Relaxed point defects in Mg3V2O8 (Cmce)

Each is one defect in a periodic cell, named by the atoms that it adds and removes. Nearby atoms may have rearranged, and its site needn't be the most stable one. Unless it was free, the lattice is the bulk crystal's, which may come from another functional.

Sn in place of one V atom (Mg18O48SnV11, charge +2, atomic moments summing to 0.9 μB), loosely relaxed in r2SCAN:
78
Lattice="6.0315 0 -8.2917 -3.0157 -5.7188 -8.2917 -3.0157 5.7188 -8.2917" pbc="T T T"
O -0.036 0.124 -22.844
V -0.043 -1.256 -21.694
O 1.36 -1.251 -20.721
O 0.317 1.267 -20.308
O -3.057 0.01 -18.764
Mg -1.575 -1.585 -18.685
Mg 1.511 -1.623 -18.696
O -0.021 -0.498 -18.084
Sn 0.041 1.4 -18.037
O -1.619 1.403 -16.752
O 1.39 -4.341 -16.662
O 1.613 1.411 -16.702
O -1.912 -1.51 -16.622
O 1.854 -1.498 -16.614
O 1.358 4.431 -16.599
Mg -0.032 -1.313 -16.203
V -3.219 -1.403 -15.57
V 3.156 -1.379 -15.558
O -0.025 2.877 -14.779
Mg 1.499 -4.12 -14.689
O 3.042 -2.822 -14.638
O -0.026 -0.046 -14.607
Mg -1.516 1.525 -14.624
Mg -4.519 1.574 -14.591
Mg 1.473 1.556 -14.585
O 0.001 -2.748 -14.503
O -3.052 0.058 -14.539
O 2.996 0.1 -14.532
O -3.013 2.882 -14.414
O 2.938 2.973 -14.26
V -0.022 -1.36 -13.406
O -1.61 -4.371 -12.473
O 1.37 -1.364 -12.457
Mg -2.983 -0.035 -12.489
Mg 2.986 0.018 -12.495
O -1.397 1.307 -12.529
O 1.349 1.342 -12.507
O -4.471 1.464 -12.534
Mg -0.193 5.551 -12.508
O -1.41 -1.38 -12.439
O -1.713 4.31 -12.445
O 1.595 4.608 -12.389
V -0.033 1.393 -11.515
O -2.989 -2.871 -10.596
O -0.072 2.871 -10.645
O 2.97 0.032 -10.477
O 2.965 -2.556 -10.386
Mg 1.443 -1.413 -10.372
Mg 4.522 -1.431 -10.449
O -3.011 -0.006 -10.423
O -0.043 0.015 -10.354
Mg -1.563 4.178 -10.365
O -0.023 -2.866 -10.272
Mg -1.524 -1.521 -10.345
O -3.05 2.831 -10.252
O 2.967 2.804 -10.188
V -0.097 -4.312 -9.383
V 2.976 1.348 -9.312
V -2.926 1.402 -9.348
O -1.437 -4.35 -8.358
O -1.505 -1.342 -8.275
O 1.617 -1.257 -8.278
Mg 5.975 0.023 -8.325
Mg 0.013 0.067 -8.289
O -1.601 1.406 -8.306
O 1.611 1.394 -8.28
O -1.576 4.354 -8.288
V 3.006 -1.323 -7.305
O -0.019 0.057 -6.254
O -0.091 2.898 -6.328
O 3.043 0.109 -6.172
Mg -1.569 1.593 -6.186
Mg 1.465 1.587 -6.219
V -0.046 -1.389 -5.199
O -1.445 -1.335 -4.23
O -1.407 1.367 -4.147
V 0 1.387 -3.197
O -0.01 -0.016 -2.077

Sn in place of one V atom (Mg48O128SnV31, charge -1), relaxed in r2SCAN:
208
Lattice="0 11.4376 8.2917 0 11.4376 -8.2917 -12.063 0 8.2917" pbc="T T T"
O 0.001 8.573 -6.04
V 0.001 10.047 -5.151
O -1.602 12.813 -4.268
O -1.382 10.079 -4.154
Mg -3.007 11.458 -4.161
Mg 0.001 5.716 -4.146
O -3.01 8.559 -2.265
O 0.001 5.664 -2.115
Mg -4.512 9.893 -2.077
Mg -1.486 9.883 -2.069
O -3.026 11.4 -2.102
Mg -4.521 15.606 -2.08
Mg -1.503 15.617 -2.055
O -3.015 5.683 -2.035
O -6.031 11.402 -2.044
O -3.02 17.131 -2.036
O -6.022 8.562 -1.892
O -3.026 14.289 -1.863
V -6.028 7.096 -0.998
V 0.001 7.064 -0.984
V -9.042 12.812 -0.999
V -3.023 12.81 -0.992
O -1.387 4.371 -0.003
Mg -3.014 5.713 0.003
O -7.413 7.065 -0.005
O -4.642 7.062 -0.005
O -1.392 7.051 0.004
O -10.426 10.098 -0.011
O -7.641 10.079 -0.02
O -4.409 10.08 0.002
O -1.638 10.06 0.024
Mg -12.061 11.435 0.004
Mg -6.026 11.43 -0.007
Mg 0.001 11.408 0
O -10.428 12.78 -0.009
O -7.649 12.78 -0.017
O -4.412 12.773 0.003
O -1.638 12.762 0.002
O -7.411 15.815 -0.006
O -4.641 15.821 -0.001
O -1.398 15.845 0.029
Mg -3.014 17.169 -0.001
O -1.394 18.518 0.001
V -9.03 10.046 0.972
V -3.025 10.051 1.001
V -6.026 15.781 0.989
O 0.001 2.868 1.86
O -9.039 8.581 1.875
O -3.02 8.585 1.896
O -6.02 14.31 1.873
O -3.021 20.02 1.876
O -3.024 5.761 2.032
O -12.061 11.452 2.026
O -6.024 11.467 2.03
O 0.001 11.462 2.038
O -3.02 17.19 2.039
Mg -1.536 1.55 2.079
Mg -4.529 1.551 2.061
O -6.033 5.753 2.107
Mg -10.553 7.267 2.07
Mg -7.537 7.267 2.073
Mg -4.524 7.265 2.073
Mg -1.509 7.259 2.075
O -8.996 11.446 2.066
O -3.013 11.468 2.112
Mg -10.531 12.988 2.079
Mg -7.533 12.988 2.061
Mg -4.518 12.98 2.068
Mg -1.506 12.983 2.062
O -6.027 17.189 2.107
O 0.001 17.188 2.118
Mg -4.523 18.704 2.074
Mg -1.507 18.704 2.071
O -3.05 2.91 2.198
O -9.011 14.349 2.196
O -6.031 8.589 2.264
O -3.014 14.309 2.263
O -6.03 20.026 2.263
V -3.029 4.341 3.141
V -6.033 10.061 3.149
V -9.032 15.778 3.14
V -6.028 21.499 3.149
V -9.047 4.341 3.151
V 0.001 10.055 3.154
V -3.014 15.779 3.151
O -10.453 12.812 4.022
O -7.433 1.347 4.143
O -4.675 1.342 4.131
O -10.433 4.371 4.144
O -7.66 4.375 4.142
O -4.416 4.373 4.141
O -1.642 4.39 4.131
Mg -6.029 5.716 4.143
O -10.43 7.054 4.147
O -7.655 7.061 4.149
O -4.405 7.064 4.147
O -1.627 7.067 4.147
O -10.68 10.079 4.138
O -7.418 10.093 4.14
O -4.645 10.095 4.139
O -1.387 10.094 4.144
Mg -3.013 11.436 4.141
Mg -9.053 11.453 4.131
O -7.381 12.779 4.131
O -4.623 12.785 4.144
O -1.386 12.781 4.141
O -10.419 15.825 4.129
O -7.645 15.81 4.14
O -4.402 15.811 4.141
O -1.628 15.809 4.144
Mg -6.031 17.153 4.143
O -10.433 18.504 4.147
O -7.654 18.501 4.147
O -4.404 18.498 4.149
O -1.629 18.492 4.147
O -7.416 21.532 4.14
O -4.643 21.531 4.139
Mg -12.062 17.14 4.15
V -6.044 1.377 5.134
V -9.044 7.092 5.138
V -3.014 7.096 5.135
Sn -12.058 12.836 5.101
V -6.013 12.814 5.135
V -9.045 18.534 5.135
V -3.015 18.53 5.139
O -6.034 2.848 6.024
O -9.049 8.559 6.027
O -3.016 8.568 6.019
O -6.025 14.286 6.024
O -9.043 20.006 6.019
Mg -10.553 4.166 6.219
Mg -7.538 4.169 6.215
O -6.032 5.686 6.179
Mg -10.573 9.882 6.226
Mg -7.546 9.893 6.216
Mg -4.528 9.887 6.21
Mg -1.51 9.895 6.218
O -9.034 11.4 6.19
O -6.027 11.401 6.249
O -3.017 11.404 6.174
O -12.06 14.431 6.172
Mg -10.556 15.619 6.237
Mg -7.539 15.605 6.211
Mg -4.522 15.608 6.215
Mg -1.507 15.603 6.219
O -6.029 17.124 6.179
O -12.061 17.188 6.185
Mg -10.55 21.332 6.218
Mg -7.532 21.325 6.209
O -9.044 5.683 6.256
O -12.06 11.253 6.337
O -9.04 17.13 6.256
O -9.045 2.846 6.405
O -12.061 8.509 6.405
O -6.038 8.562 6.401
O -9.035 14.289 6.431
O -3.015 14.283 6.405
O -12.062 20.03 6.411
V -6.033 7.095 7.294
V -9.038 12.81 7.301
V -3.019 12.812 7.293
V -12.061 18.564 7.308
O -10.672 4.372 8.288
Mg -9.045 5.713 8.295
O -10.669 7.052 8.296
O -7.419 7.062 8.286
O -4.648 7.064 8.287
O -10.42 10.061 8.317
O -7.65 10.08 8.294
O -4.417 10.081 8.274
O -1.632 10.097 8.283
Mg -6.033 11.431 8.285
O -10.421 12.762 8.295
O -7.647 12.774 8.294
O -4.412 12.781 8.275
O -1.634 12.78 8.282
O -10.662 15.846 8.321
O -7.418 15.821 8.29
O -4.648 15.815 8.286
Mg -9.046 17.17 8.291
O -10.665 18.519 8.292
V -12.061 4.339 9.28
V -3.028 10.047 9.266
V -9.033 10.052 9.294
V -12.062 15.783 9.288
V -6.033 15.782 9.28
O -9.039 8.585 10.189
O -12.061 14.305 10.171
O -6.04 14.311 10.165
O -9.037 5.762 10.325
O -6.036 11.468 10.322
O -9.041 17.189 10.33
O -12.061 5.746 10.403
Mg -10.55 7.26 10.367
Mg -7.536 7.264 10.364
O -3.061 11.447 10.36
O -9.045 11.468 10.406
Mg -10.555 12.982 10.354
Mg -7.542 12.981 10.359
O -12.062 8.584 10.561
O -9.047 14.309 10.555
O -10.674 10.094 12.435
Mg -9.046 11.437 12.433
O -10.674 12.781 12.433
V -12.061 12.813 13.423
O -12.061 14.281 14.314
O -12.061 11.412 14.545
O -9.044 11.405 14.466

Ge in place of one V atom (GeMg18O48V11, charge -1), relaxed in r2SCAN:
78
Lattice="6.0315 0 -8.2917 -3.0157 -5.7188 -8.2917 -3.0157 5.7188 -8.2917" pbc="T T T"
O -0.001 0.009 -22.847
V 0 -1.388 -21.724
O 1.455 1.332 -20.761
O 1.389 -1.378 -20.74
Ge 0 1.38 -19.763
Mg -1.484 -1.52 -18.663
Mg 1.483 -1.519 -18.664
O -3.032 -0.031 -18.676
O 0 -0.063 -18.618
O 0.002 -2.884 -18.458
V -3.031 1.379 -17.565
O 1.381 -4.375 -16.561
O -1.626 -1.345 -16.58
O 1.63 -1.338 -16.578
Mg -0.001 0.031 -16.621
O 1.646 1.349 -16.578
O -1.643 1.35 -16.578
O 1.389 4.377 -16.576
V -3.013 -1.381 -15.591
V 3.018 -1.377 -15.593
O 3.016 -2.843 -14.709
O 0.001 2.862 -14.706
O 0 0.038 -14.566
Mg 1.514 -4.173 -14.45
O -2.998 0.022 -14.482
O 3.02 0.029 -14.469
Mg -4.531 1.545 -14.451
Mg -1.508 1.543 -14.511
Mg 1.511 1.544 -14.51
O -0.016 -2.835 -14.335
O -3 2.884 -14.33
O 3.019 2.86 -14.331
V -0.017 -1.369 -13.443
O 1.561 -4.386 -12.47
O 1.369 -1.33 -12.454
Mg 0.041 -5.679 -12.426
O -1.648 -4.37 -12.433
O -1.405 -1.331 -12.448
Mg -3.057 0.039 -12.429
Mg 3.016 -0.015 -12.431
O -1.368 1.348 -12.435
O 1.4 1.344 -12.437
O 1.626 4.34 -12.447
O -1.609 4.386 -12.44
V 0.015 1.379 -11.441
O -3.034 -2.866 -10.553
O 0.016 2.852 -10.555
O 3.016 -2.861 -10.52
Mg 1.526 -1.604 -10.373
Mg 4.503 -1.6 -10.367
Mg -1.518 -1.54 -10.374
O -3.001 -0.033 -10.39
O 3.017 -0.024 -10.396
Mg -1.498 4.181 -10.367
O 0.009 -0.036 -10.333
O -0.032 -2.87 -10.161
O -2.988 2.851 -10.164
V -3.006 1.378 -9.284
V 3.016 1.372 -9.272
O -1.396 -4.374 -8.271
O -1.624 -1.344 -8.293
O 1.623 -1.344 -8.288
Mg 0.007 -0.008 -8.297
Mg 6.025 0.002 -8.285
O -1.616 1.338 -8.293
O 1.619 1.343 -8.291
O -1.387 4.376 -8.29
V 3.013 -1.383 -7.3
O 0 2.864 -6.411
O 0.002 0.035 -6.259
O 2.996 0.019 -6.188
Mg -1.507 1.543 -6.218
Mg 1.508 1.543 -6.219
V 0.017 -1.373 -5.14
O -1.369 -1.332 -4.154
O -1.399 1.344 -4.142
V -0.015 1.379 -3.146
O -0.011 -0.031 -2.032

Ge in place of one V atom (GeMg18O48V11, charge +1, atomic moments summing to 1.7 μB), loosely relaxed in r2SCAN:
78
Lattice="6.0315 0 -8.2917 -3.0157 -5.7188 -8.2917 -3.0157 5.7188 -8.2917" pbc="T T T"
O 0.001 0.046 -22.893
V 0 -1.299 -21.769
O 1.411 1.195 -20.759
O 1.392 -1.191 -20.736
Ge 0.004 1.316 -19.61
O -3.027 -0.034 -18.695
Mg -1.514 -1.539 -18.616
Mg 1.514 -1.543 -18.61
O 0.004 -0.106 -18.562
O -0.003 -2.874 -18.497
V -3.018 1.372 -17.581
O 1.388 -4.364 -16.609
O -1.624 -1.36 -16.558
Mg 0.002 -0.016 -16.554
O -1.631 1.332 -16.591
O 1.632 1.339 -16.577
O 1.393 4.384 -16.583
O 1.637 -1.357 -16.546
V -3.021 -1.376 -15.586
V 3.027 -1.384 -15.566
O 3.022 -2.862 -14.672
O 0.019 2.876 -14.7
Mg 1.489 -4.168 -14.565
Mg -4.503 1.548 -14.558
O -3.007 0.035 -14.471
O 0.004 0.026 -14.531
O 3.018 0.045 -14.469
Mg 1.503 1.531 -14.507
Mg -1.495 1.558 -14.518
O 0.007 -2.867 -14.294
O -3.021 2.854 -14.302
O 3.014 2.923 -14.257
V 0.011 -1.383 -13.423
O 1.612 -4.533 -12.471
O -1.66 -4.36 -12.455
O -1.366 -1.358 -12.422
O 1.399 -1.358 -12.438
Mg -2.901 0.005 -12.427
Mg 3.015 -0.003 -12.432
O -1.358 1.358 -12.443
O 1.408 1.357 -12.439
O -1.649 4.358 -12.432
O 1.622 4.534 -12.444
V 0.023 1.381 -11.443
O -3.03 -2.857 -10.575
O 3.015 -2.861 -10.559
O 0.015 2.862 -10.572
Mg 1.516 -1.552 -10.361
Mg 4.514 -1.556 -10.368
O -3.005 -0.035 -10.39
O 3.013 -0.031 -10.401
Mg -1.516 4.153 -10.359
Mg -1.5 -1.561 -10.347
O 0.005 -0.028 -10.332
O 0.012 -2.889 -10.197
O -3.027 2.829 -10.187
V -3.01 1.372 -9.273
V 3.007 1.382 -9.3
O -1.402 -4.365 -8.313
O -1.625 -1.349 -8.275
O 1.623 -1.347 -8.29
Mg 0.005 0.002 -8.295
O -1.623 1.354 -8.283
O 1.624 1.354 -8.303
O -1.395 4.386 -8.287
V 3.014 -1.377 -7.308
O -0.024 2.88 -6.392
O -0.002 0.024 -6.254
O 3.005 0.03 -6.189
Mg -1.504 1.529 -6.217
Mg 1.495 1.56 -6.238
V -0.011 -1.38 -5.141
O -1.399 -1.357 -4.154
O -1.413 1.362 -4.153
Mg 2.899 0.003 -4.147
V -0.024 1.386 -3.164
O -0.01 -0.032 -2.067
Mg -0.007 0.023 -0.057

Ge in place of one V atom (GeMg18O48V11, atomic moments summing to 0.8 μB), loosely relaxed in r2SCAN:
78
Lattice="6.0315 0 -8.2917 -3.0157 -5.7188 -8.2917 -3.0157 5.7188 -8.2917" pbc="T T T"
O -0.002 0.029 -22.851
V -0.001 -1.36 -21.734
O 1.433 1.279 -20.762
O 1.392 -1.311 -20.737
Ge -0.006 1.333 -19.704
O -3.027 -0.033 -18.685
Mg -1.498 -1.539 -18.645
Mg 1.498 -1.536 -18.644
O -0.001 -0.084 -18.597
O 0.001 -2.884 -18.472
V -3.023 1.375 -17.574
O 1.385 -4.374 -16.579
O -1.628 -1.35 -16.572
O 1.634 -1.344 -16.567
Mg 0.001 0.008 -16.59
O -1.632 1.343 -16.588
O 1.633 1.347 -16.584
O 1.391 4.377 -16.581
V -3.017 -1.377 -15.588
V 3.022 -1.378 -15.583
O 3.02 -2.85 -14.695
O 0.005 2.871 -14.705
Mg 1.504 -4.166 -14.5
O -3.003 0.032 -14.476
O 0.002 0.036 -14.55
O 3.019 0.036 -14.471
Mg -4.519 1.549 -14.5
Mg -1.503 1.55 -14.513
Mg 1.508 1.545 -14.509
O -0.005 -2.844 -14.318
O -3.01 2.873 -14.316
O 3.018 2.883 -14.309
V -0.002 -1.372 -13.434
O 1.579 -4.435 -12.473
Mg -0.024 -5.701 -12.432
O -1.647 -4.368 -12.44
O -1.386 -1.341 -12.436
O 1.386 -1.342 -12.446
Mg -2.988 0.017 -12.429
Mg 3.016 -0.001 -12.432
O -1.369 1.352 -12.437
O 1.4 1.353 -12.437
O -1.629 4.376 -12.436
O 1.624 4.402 -12.445
V 0.014 1.38 -11.442
O -3.027 -2.863 -10.559
O 0.01 2.854 -10.557
O 3.017 -2.869 -10.542
Mg 1.517 -1.572 -10.37
Mg 4.514 -1.57 -10.368
Mg -1.509 -1.548 -10.363
O -3.006 -0.033 -10.392
O 3.016 -0.031 -10.399
Mg -1.507 4.172 -10.362
O 0.005 -0.032 -10.332
O -0.008 -2.878 -10.178
O -3.008 2.842 -10.178
V -3.011 1.376 -9.282
V 3.014 1.373 -9.282
O -1.394 -4.371 -8.289
O -1.623 -1.345 -8.285
O 1.625 -1.346 -8.293
Mg 0.005 -0.002 -8.295
Mg 6.025 0.009 -8.304
O -1.623 1.345 -8.291
O 1.622 1.346 -8.295
O -1.392 4.382 -8.287
V 3.014 -1.378 -7.304
O -0.008 2.873 -6.404
O 0 0.033 -6.256
O 3 0.026 -6.188
Mg -1.506 1.543 -6.217
Mg 1.503 1.551 -6.225
V 0.003 -1.374 -5.139
O -1.386 -1.342 -4.151
O -1.401 1.354 -4.145
V -0.013 1.383 -3.152
O -0.007 -0.03 -2.043

Cu in place of one Mg atom (CuMg17O48V12, charge +3), loosely relaxed in r2SCAN:
78
Lattice="6.0315 0 -8.2917 -3.0157 -5.7188 -8.2917 -3.0157 5.7188 -8.2917" pbc="T T T"
O 0.057 0.068 -22.849
V 0.002 -1.412 -21.707
O 1.427 1.344 -20.892
O 1.386 -1.361 -20.729
V 0.015 1.37 -19.773
Mg -1.509 -1.567 -18.66
O -3.034 -0.006 -18.672
Mg 1.538 -1.585 -18.637
O 0.015 -0.003 -18.646
O 0.01 -2.863 -18.458
V -3.032 1.369 -17.547
O 1.399 -4.377 -16.588
O -1.636 -1.346 -16.581
Mg 0.024 -0.026 -16.582
O -1.643 1.326 -16.599
O 1.621 1.311 -16.575
O 1.403 4.372 -16.557
O 1.669 -1.396 -16.529
V -3.023 -1.401 -15.611
V 3.058 -1.412 -15.563
O -0.024 2.871 -14.711
O 3.135 -2.953 -14.638
O -0.026 0.028 -14.559
Mg 1.498 -4.185 -14.539
O 3.024 -0.016 -14.479
O -3.09 0.1 -14.472
Cu -4.52 1.456 -14.518
Mg -1.497 1.547 -14.488
Mg 1.49 1.543 -14.516
O -3.117 2.796 -14.405
O 0.033 -2.845 -14.323
O 3.012 2.86 -14.316
V 0.005 -1.375 -13.44
O -1.621 -4.402 -12.452
O -1.406 -1.347 -12.474
O -1.668 4.329 -12.494
O 1.64 -4.39 -12.427
O 1.389 -1.344 -12.445
Mg -2.986 0.003 -12.423
Mg 2.989 0.036 -12.417
O -1.402 1.348 -12.44
O 1.378 1.349 -12.449
O 1.632 4.37 -12.444
Mg -0.026 5.694 -12.444
V -0.007 1.377 -11.453
O -2.982 -2.897 -10.556
O 3.027 -2.89 -10.61
O -0.009 2.852 -10.571
Mg -1.499 -1.539 -10.4
Mg 1.507 -1.545 -10.369
O -3.043 -0.045 -10.404
O 3.02 -0.039 -10.388
Mg -1.537 4.132 -10.39
Mg 4.516 -1.536 -10.344
O -0.007 -0.039 -10.349
O -3.05 2.822 -10.173
O -0.01 -2.891 -10.128
V -3.027 1.36 -9.277
V 3.02 1.38 -9.285
O -1.626 -1.324 -8.295
O 1.623 -1.345 -8.289
Mg 0.026 0.042 -8.322
Mg 6.002 0.001 -8.314
O -1.628 1.335 -8.294
O 1.637 1.353 -8.289
O -1.384 4.362 -8.298
O -1.431 -4.365 -8.141
V 3.011 -1.373 -7.296
O 0.002 2.874 -6.416
O -0.004 0 -6.261
O 3.038 0.027 -6.177
Mg -1.506 1.535 -6.222
Mg 1.527 1.553 -6.222
V -0.037 -1.397 -5.175
O -1.394 -1.33 -4.159
O -1.385 1.327 -4.149
V 0.013 1.36 -3.162
O 0.024 -0.045 -2.04

Cu in place of one Mg atom (CuMg17O48V12, charge +2, atomic moments summing to 1 μB), relaxed in r2SCAN:
78
Lattice="6.0315 0 -8.2917 -3.0157 -5.7188 -8.2917 -3.0157 5.7188 -8.2917" pbc="T T T"
O -0.001 0.044 -22.893
V -0.001 -1.389 -21.732
O 1.38 -1.355 -20.743
O 1.372 1.317 -20.746
V -0.008 1.357 -19.741
Mg -1.505 -1.568 -18.659
Mg 1.508 -1.537 -18.653
O -3.022 -0.028 -18.687
O -0.014 -0.04 -18.621
O 0.017 -2.884 -18.446
V -3.055 1.36 -17.582
O 1.479 -4.405 -16.59
O -1.676 -1.339 -16.581
O 1.625 -1.332 -16.575
Mg -0.02 -0.001 -16.584
O -1.68 1.34 -16.585
O 1.614 1.338 -16.594
O 1.481 4.402 -16.575
V -3.054 -1.359 -15.587
V 3.02 -1.356 -15.584
O 3.019 -2.819 -14.688
O 0.015 2.884 -14.717
O -0.01 0.041 -14.552
Mg 1.521 -4.149 -14.52
O -3.026 0.031 -14.482
O 3.02 0.044 -14.47
Mg 1.507 1.534 -14.512
Mg -4.535 1.566 -14.521
Mg -1.502 1.561 -14.505
O 0.004 -2.841 -14.322
O -3.017 2.877 -14.3
O 3.014 2.865 -14.317
V -0.003 -1.364 -13.438
O 1.625 -4.393 -12.45
O -1.633 -4.367 -12.427
O -1.392 -1.341 -12.445
O 1.386 -1.333 -12.442
Mg -3.018 0.001 -12.439
Mg 3.017 0 -12.436
O -1.386 1.333 -12.433
O 1.392 1.342 -12.43
O -1.626 4.394 -12.425
O 1.633 4.367 -12.449
V 0.003 1.364 -11.437
O -3.015 -2.864 -10.558
O 3.016 -2.877 -10.575
O -0.005 2.842 -10.553
Mg 1.502 -1.56 -10.37
Mg 4.534 -1.565 -10.354
Mg -1.507 -1.533 -10.363
O -3.021 -0.043 -10.405
O 3.025 -0.03 -10.393
Mg -1.521 4.15 -10.355
O 0.01 -0.04 -10.323
O -0.015 -2.883 -10.158
O -3.019 2.819 -10.187
V -3.02 1.357 -9.291
V 3.053 1.36 -9.288
O -1.482 -4.401 -8.3
O -1.615 -1.337 -8.281
O 1.679 -1.34 -8.29
Mg 0.02 0.001 -8.291
O -1.625 1.333 -8.301
O 1.676 1.34 -8.294
O -1.48 4.406 -8.286
V 3.054 -1.36 -7.293
O -0.018 2.884 -6.429
O 0.014 0.04 -6.254
O 3.021 0.029 -6.188
Mg -1.508 1.537 -6.222
Mg 1.504 1.568 -6.217
V 0.007 -1.356 -5.134
O -1.373 -1.316 -4.129
Mg 3.016 0 -4.146
O -1.38 1.355 -4.132
V 0.001 1.39 -3.143
O 0.001 -0.043 -1.982
Cu 0 0 0

Cu in place of one Mg atom (CuMg47O128V32, charge -1), relaxed in r2SCAN:
208
Lattice="0 11.4376 8.2917 0 11.4376 -8.2917 -12.063 0 8.2917" pbc="T T T"
O 0.001 11.443 -6.231
O -3.024 11.484 -6.176
O 0 8.571 -6.024
V 0 10.048 -5.13
Mg -3.009 11.436 -4.157
O -1.385 12.788 -4.154
Mg 0 5.719 -4.146
O -1.398 10.091 -4.138
V 0 12.816 -3.164
O -3.018 8.566 -2.261
O 0 14.286 -2.269
O -0.001 5.691 -2.11
Mg -4.524 9.891 -2.076
Mg -1.506 9.893 -2.082
O -3.016 11.41 -2.112
Mg -4.519 15.61 -2.075
Mg -1.504 15.611 -2.073
O -0.001 17.13 -2.111
O -3.017 5.689 -2.035
O -6.02 11.407 -2.041
O 0 11.41 -2.035
O -3.014 17.125 -2.035
O -6.032 8.563 -1.885
O 0 8.566 -1.876
O -3.012 14.286 -1.879
O 0 20.016 -1.87
V -6.03 7.095 -0.994
V -0.001 7.095 -0.991
V -9.009 12.825 -1.005
V -3.013 12.815 -0.993
V 0 18.543 -0.992
O -1.388 4.379 0.002
Mg -3.013 5.715 0
O -7.415 7.057 -0.003
O -4.642 7.063 -0.002
O -1.39 7.064 -0.001
O -10.377 10.074 0.021
O -7.617 10.085 0
O -4.396 10.095 0
O -1.627 10.094 -0.003
Mg -6.03 11.437 0
Mg 0 11.437 0
O -10.382 12.8 -0.023
O -7.619 12.789 0
O -4.398 12.781 0
O -1.628 12.78 0.002
O -7.413 15.818 0.003
O -4.64 15.812 0.002
O -1.388 15.811 0.001
Mg -3.013 17.16 0
O -1.388 18.497 -0.002
V 0 4.332 0.992
V -9.007 10.051 1.004
V -3.011 10.06 0.992
V -6.028 15.779 0.994
V 0.001 15.78 0.991
O 0 2.859 1.87
O -9.031 8.575 1.901
O -3.012 8.588 1.879
O -6.031 14.311 1.885
O 0 14.309 1.876
O -3.032 20.011 1.901
Mg -1.502 1.504 2.028
O -3.015 5.749 2.034
O -6.021 11.467 2.041
O -0.001 11.465 2.035
Mg -10.561 12.944 2.029
O -3.017 17.185 2.035
Mg -4.516 1.542 2.063
O 0 5.745 2.111
O -6.03 5.752 2.111
Mg -10.552 7.278 2.073
Mg -7.536 7.266 2.076
Mg -4.519 7.265 2.075
Mg -1.504 7.263 2.073
O -9.038 11.485 2.115
O -3.015 11.464 2.112
Mg -7.546 12.98 2.064
Mg -4.524 12.983 2.076
Mg -1.506 12.983 2.082
O -6.033 17.189 2.111
O 0 17.183 2.11
Mg -4.527 18.704 2.076
Mg -1.511 18.715 2.073
O -3.005 2.872 2.265
O -6.023 8.586 2.269
O -0.001 8.588 2.269
O -9.058 14.31 2.265
O -3.018 14.309 2.261
O -6.04 20.024 2.269
V -9.044 4.341 3.151
V -3.011 4.338 3.152
V -6.027 10.059 3.155
V 0 10.059 3.164
V -9.053 15.776 3.152
V -3.02 15.778 3.151
V -6.037 21.497 3.155
O -7.414 1.343 4.146
O -4.641 1.347 4.144
O -10.432 4.38 4.139
O -7.654 4.377 4.139
O -4.401 4.373 4.142
O -1.625 4.376 4.146
Mg -6.026 5.719 4.146
Mg 0 5.719 4.146
O -4.4 7.064 4.149
O -1.625 7.061 4.145
O -7.415 10.094 4.146
O -4.642 10.091 4.146
Mg -9.055 11.436 4.135
O -10.678 12.789 4.138
O -7.421 12.784 4.145
O -4.648 12.78 4.146
O -1.399 12.784 4.137
O -10.438 15.813 4.146
O -7.663 15.811 4.142
O -4.41 15.814 4.139
O -1.632 15.817 4.139
Mg -6.037 17.156 4.146
O -10.438 18.499 4.146
O -7.662 18.502 4.149
O -7.422 21.528 4.147
O -4.649 21.532 4.145
O -10.431 7.057 4.152
O -7.654 7.06 4.152
O -10.665 10.091 4.153
O -1.385 10.086 4.154
Mg -3.008 11.438 4.157
O -4.409 18.498 4.152
O -1.632 18.495 4.152
V -6.026 1.378 5.136
V -9.044 7.096 5.14
V -3.01 7.099 5.14
V -6.036 12.816 5.136
V 0 12.828 5.128
V -9.052 18.537 5.14
V -3.019 18.534 5.14
O -6.023 2.851 6.022
O -9.045 8.566 6.03
O -3.004 8.565 6.027
O -6.04 14.288 6.023
O 0 14.304 6.023
O -9.058 20.003 6.027
Mg -10.553 4.16 6.219
Mg -7.536 4.171 6.215
O -6.03 5.686 6.181
Mg -10.557 9.892 6.209
Mg -7.539 9.892 6.216
Mg -4.516 9.894 6.228
O -9.048 11.41 6.18
O -3.025 11.39 6.176
O 0 11.433 6.228
Mg -10.559 15.611 6.219
Mg -7.544 15.61 6.217
Mg -4.527 15.608 6.215
Mg -1.511 15.597 6.219
O -6.033 17.123 6.181
Mg -7.546 21.333 6.228
O -9.046 5.69 6.257
Mg -1.502 9.933 6.265
O -6.042 11.407 6.251
O -9.048 17.125 6.257
Mg -10.561 21.369 6.262
O -9.032 2.864 6.391
O -6.031 8.563 6.407
O -9.051 14.286 6.413
O -3.032 14.3 6.391
V -6.035 7.096 7.298
V -9.052 12.815 7.299
V -3.055 12.824 7.287
Cu -12.051 0.009 8.288
O -10.675 4.378 8.294
Mg -9.05 5.715 8.292
O -10.675 7.064 8.29
O -7.423 7.063 8.289
O -4.65 7.057 8.289
O -10.435 10.095 8.289
O -7.665 10.094 8.291
O -4.444 10.086 8.292
O -1.682 10.074 8.315
Mg -6.032 11.437 8.292
O -10.437 12.781 8.294
O -7.667 12.78 8.292
O -4.445 12.79 8.292
O -1.684 12.801 8.269
O -10.673 15.811 8.293
O -7.421 15.812 8.294
O -4.648 15.817 8.295
Mg -9.05 17.16 8.292
O -10.675 18.496 8.29
V -3.054 10.05 9.296
V -9.05 10.06 9.284
V -6.033 15.779 9.286
O -9.051 8.589 10.17
O -6.031 14.312 10.177
O -9.049 5.75 10.326
O -6.043 11.468 10.333
O -9.046 17.185 10.327
Mg -10.559 7.264 10.365
Mg -7.544 7.265 10.366
O -9.047 11.465 10.403
Mg -10.557 12.982 10.373
Mg -7.539 12.984 10.368
O -9.045 14.309 10.552
O -10.677 10.086 12.445
Mg -9.054 11.439 12.449
O -10.665 12.784 12.428
O -9.039 11.391 14.468
